Relaxed surfaces of ThCo2Ga3 (P6/mmm)

Miller indices refer to the conventional cell with roughly a = 5.2 Å, c = 4.0 Å. A slab's termination, or an adsorbate's site, needn't be the most stable one. Unless it was free, the lattice is the bulk crystal's, which may come from another functional.

A (10-10) slab (6 Co, 9 Ga and 3 Th atoms, net moment 6 μB), relaxed in r2SCAN with the first 6 atoms held:
18
Lattice="4.0234 0 0 0 5.2502 0 0 0 27.7449" pbc="T T F"
Ga 2.012 0 12.357
Th 0 2.625 12.357
Co 0 0 13.872
Ga 2.012 1.313 14.63
Ga 2.012 3.938 14.63
Co 0 2.625 15.388
Ga 2.012 2.625 7.768
Th 0 0 8.009
Co 0 2.625 9.354
Ga 2.012 1.328 10.089
Ga 2.012 3.922 10.089
Co 0 0 10.804
Th 0 0 16.82
Ga 2.012 2.625 16.941
Co 0 2.625 18.61
Ga 2.012 1.325 19.293
Ga 2.012 3.925 19.293
Co 0 0 19.471

A (11-21) slab (20 Co, 30 Ga and 10 Th atoms, net moment 20.3 μB), relaxed in r2SCAN:
60
Lattice="6.6146 0 0 -0.7272 13.2092 0 0 0 26.6127" pbc="T T F"
Ga 0.265 12.604 7.887
Th 4.107 2.49 8.726
Ga 0.413 9 8.732
Ga 0.793 2.257 8.849
Ga 4.005 5.776 8.783
Ga 3.704 12.336 8.787
Th 3.826 9.088 8.928
Co 2.583 0.667 8.981
Co 5.93 4.33 9.03
Co 5.668 11.051 9.089
Co 1.876 7.157 9.181
Ga 1.782 4.605 9.668
Ga 1.511 11.1 9.949
Co 3.983 4.18 11.018
Co 1.754 8.728 10.968
Th 0.021 0.002 11.106
Co 2.253 2.378 11.054
Ga -0.147 3.295 11.13
Th 6.185 6.569 11.065
Ga -0.524 9.869 11.132
Co 3.724 10.949 11.054
Ga 2.606 13.18 11.136
Ga 3.002 6.5 11.174
Ga 3.979 8.744 12.21
Ga 4.398 2.114 12.276
Ga 2.28 0.983 13.305
Co 0.04 2.051 13.256
Th 2.084 4.288 13.306
Ga 5.391 4.288 13.306
Ga 1.887 7.594 13.308
Co -0.369 8.69 13.302
Th 1.72 10.893 13.306
Ga 5.027 10.893 13.306
Co 3.809 13.096 13.311
Co 4.127 6.526 13.357
Ga -0.231 6.463 14.337
Ga -0.538 13.041 14.403
Ga 1.165 2.076 15.439
Th 4.597 2.007 15.547
Ga 4.314 5.281 15.482
Ga 0.835 8.606 15.477
Th 4.146 8.575 15.506
Ga 3.964 11.917 15.48
Co 0.184 4.397 15.595
Co 1.914 6.199 15.559
Co -0.284 10.837 15.558
Co 1.686 13.058 15.645
Ga 1.929 10.685 16.663
Ga 2.385 3.972 16.945
Co 2.291 1.42 17.431
Co 4.387 10.735 17.524
Co 4.852 4.247 17.583
Co 1.584 7.909 17.631
Th -0.386 12.698 17.684
Ga 0.162 2.801 17.83
Ga 3.374 6.319 17.764
Ga -0.264 9.449 17.825
Th 0.061 6.087 17.887
Ga 3.027 12.785 17.88
Ga 3.175 9.182 18.726

A (11-20) slab (8 Co, 12 Ga and 4 Th atoms, net moment 8.7 μB), relaxed in r2SCAN:
24
Lattice="4.0234 0 0 0 9.0937 0 0 0 26.1205" pbc="T T F"
Ga 2.012 2.358 7.912
Ga 2.012 9.041 9.003
Co 0 1.354 9.167
Th 0 4.344 9.154
Co 0 7.79 9.568
Ga 2.012 6.707 10.166
Ga 2.012 2.211 10.5
Co 0 6.147 11.518
Co 0 3.103 11.716
Ga 2.012 4.561 11.716
Th 0 0.087 11.855
Ga 2.012 6.861 12.99
Ga 2.012 2.314 13.13
Th 0 4.634 14.265
Ga 2.012 0.015 14.404
Co 0 7.65 14.404
Co 0 1.6 14.603
Ga 2.012 6.757 15.621
Ga 2.012 2.16 15.955
Co 0 3.243 16.552
Co 0 5.9 16.953
Th 0 8.891 16.966
Ga 2.012 4.494 17.117
Ga 2.012 6.905 18.208

A (21-30) slab (12 Co, 18 Ga and 6 Th atoms, net moment 11.5 μB), relaxed in r2SCAN with the first 17 atoms held:
36
Lattice="4.0234 0 0 0 13.8908 0 0 0 26.7905" pbc="T T F"
Th 0 4.961 11.247
Ga 2.012 11.906 11.247
Co 0 1.984 11.82
Ga 2.012 0.496 12.106
Ga 2.012 7.442 12.106
Co 0 12.899 12.393
Ga 2.012 2.977 12.966
Th 0 9.922 12.966
Co 0 6.945 13.538
Ga 2.012 5.457 13.825
Ga 2.012 12.403 13.825
Co 0 3.969 14.111
Th 0 0.992 14.684
Ga 2.012 7.938 14.684
Co 0 11.906 15.257
Ga 2.012 3.473 15.543
Ga 2.012 10.418 15.543
Ga 2.012 1.789 7.954
Ga 2.012 4.407 8.415
Co 0 5.717 8.82
Co 0 3.086 8.925
Ga 2.012 6.936 9.376
Th 0 0.056 9.652
Ga 2.012 9.458 10.238
Ga 2.012 2.524 10.407
Co 0 7.958 10.423
Co 0 10.73 10.637
Co 0 8.966 15.703
Th 0 6.024 16.266
Ga 2.012 12.958 16.346
Co 0 2.761 16.799
Ga 2.012 8.427 17.287
Ga 2.012 1.557 17.45
Co 0 0.1 17.526
Th 0 10.947 17.92
Ga 2.012 13.193 18.887
